Relaxed surfaces of NbC4Sc4Br (R-3m)

Miller indices refer to the conventional cell with roughly a = 3.3 Å, c = 43.7 Å. A slab's termination, or an adsorbate's site, needn't be the most stable one. Unless it was free, the lattice is the bulk crystal's, which may come from another functional.

A (0001) slab (2 Br, 8 C, 2 Nb and 8 Sc atoms), relaxed in r2SCAN:
20
Lattice="3.3263 0 0 0 5.7614 0 0 0 29.5021" pbc="T T F"
Br 0 0.105 7.586
Sc 1.663 4.854 9.626
Sc 0 1.87 9.703
C 1.663 0.964 10.74
C 0 3.837 10.654
Sc 1.663 2.888 12.127
Sc 0 5.756 12.156
C 0 1.923 13.528
C 1.663 4.8 13.525
Nb 1.663 0.96 14.751
Nb 0 3.841 14.751
C 1.663 2.882 15.977
C 0 5.759 15.974
Sc 0 1.926 17.346
Sc 1.663 4.794 17.375
C 1.663 0.956 18.762
C 0 3.845 18.848
Sc 0 0.051 19.799
Sc 1.663 2.828 19.876
Br 0 1.816 21.916

A (1 0 -1 10) slab (5 Br, 20 C, 5 Nb and 20 Sc atoms), relaxed in r2SCAN:
50
Lattice="3.3263 0 0 0 17.4764 0 0 0 25.362" pbc="T T F"
Br 1.663 5.484 7.135
Sc 0 8.05 7.379
C 1.663 9.336 7.688
Sc 0 11.209 7.905
Sc 0 3.005 8.036
C 1.663 1.598 8.056
C 1.663 12.793 8.052
Sc 0 17.466 8.126
C 1.663 15.772 8.24
Nb 0 14.318 8.306
Sc 1.663 9.521 9.898
Br 0 7.099 9.997
C 0 3.379 10.249
C 0 10.871 10.235
Sc 1.663 1.643 10.351
Sc 1.663 12.624 10.352
C 0 14.294 10.352
Nb 1.663 15.93 10.439
Sc 1.663 4.748 10.454
C 0 17.416 10.458
Sc 0 11.088 12.433
C 1.663 15.907 12.645
Nb 0 0 12.681
C 1.663 1.569 12.717
Sc 0 3.247 12.667
C 1.663 5.012 12.652
Br 1.663 8.738 12.681
C 1.663 12.465 12.71
Sc 0 14.229 12.695
Sc 0 6.388 12.929
C 0 0.061 14.904
Nb 1.663 1.546 14.923
Sc 1.663 12.728 14.908
C 0 3.183 15.01
Sc 1.663 4.853 15.01
Sc 1.663 15.833 15.011
C 0 6.605 15.127
C 0 14.097 15.113
Br 0 10.378 15.365
Sc 1.663 7.955 15.464
C 1.663 1.705 17.122
Nb 0 3.158 17.056
Sc 0 0.011 17.236
C 1.663 4.683 17.31
Sc 0 14.471 17.326
C 1.663 15.879 17.306
Sc 0 6.268 17.457
C 1.663 8.14 17.673
Sc 0 9.426 17.983
Br 1.663 11.992 18.227

A (10-14) slab (4 Br, 16 C, 4 Nb and 16 Sc atoms), relaxed in r2SCAN:
40
Lattice="3.3263 0 0 0 15.0988 0 0 0 28.1016" pbc="T T F"
Sc 0 9.744 7.251
C 1.663 10.794 7.957
Sc 0 12.366 8.844
Br 0 7.809 9.055
C 1.663 13.784 9.497
Sc 1.663 9.985 10.079
Nb 0 0.013 10.228
C 1.663 1.408 10.658
C 0 11.166 10.873
Sc 0 3.02 11.136
Sc 1.663 12.772 11.589
C 1.663 4.541 11.651
Sc 0 5.851 12.117
C 0 14.382 12.133
Br 1.663 8.241 12.434
Nb 1.663 0.769 12.758
Sc 0 10.602 13.043
C 0 2.182 13.296
C 1.663 11.825 13.74
Sc 1.663 3.804 13.803
Sc 0 13.493 14.298
C 0 5.472 14.362
C 1.663 0.017 14.805
Sc 1.663 6.696 15.059
Nb 0 1.429 15.343
Br 0 9.056 15.668
C 1.663 2.916 15.969
Sc 1.663 11.446 15.985
Sc 0 4.526 16.513
C 0 12.756 16.45
Sc 1.663 14.277 16.966
C 1.663 6.131 17.228
C 0 0.79 17.444
Nb 1.663 2.186 17.873
Sc 0 7.312 18.022
C 0 3.514 18.604
Br 1.663 9.488 19.047
Sc 1.663 4.931 19.257
C 0 6.503 20.145
Sc 1.663 7.554 20.851

A (10-17) slab (4 Br, 16 C, 4 Nb and 16 Sc atoms), relaxed in r2SCAN with the first 15 atoms held:
40
Lattice="3.3263 0 0 -1.6632 16.0749 0 0 0 25.4787" pbc="T T F"
Sc 1.663 12.902 10.778
C 0 14.561 11.071
Nb 0 0 11.431
C 1.663 1.514 11.791
Sc 0 3.173 12.084
C 1.663 4.885 12.354
Br 1.663 8.64 12.739
Sc 0 11.057 12.684
Sc 0 6.222 12.795
C 1.663 12.395 13.125
Sc 0 14.106 13.394
C 1.663 15.765 13.688
Nb 1.663 1.205 14.048
C 0 2.719 14.408
Sc 1.663 4.378 14.701
Br 1.663 7.41 5.737
Sc 0 9.028 7.037
C 1.663 10.269 7.76
Sc 0 11.891 8.202
C 1.663 13.529 8.588
Nb 0 14.924 9.045
C 0 0.332 9.303
Sc 1.663 1.994 9.541
Br 0 7.394 9.541
C 0 3.583 9.822
Sc 1.663 9.875 9.895
Sc 1.663 4.94 10.063
C 0 11.186 10.475
C 0 6.118 15.039
Sc 1.663 12.364 15.393
Sc 1.663 7.401 15.555
C 0 13.708 15.681
Sc 1.663 15.292 15.938
Br 0 9.918 16.103
C 1.663 0.911 16.199
Nb 0 2.342 16.42
C 1.663 3.815 16.911
Sc 0 5.33 17.264
C 1.663 7.11 17.788
Sc 0 8.24 18.344
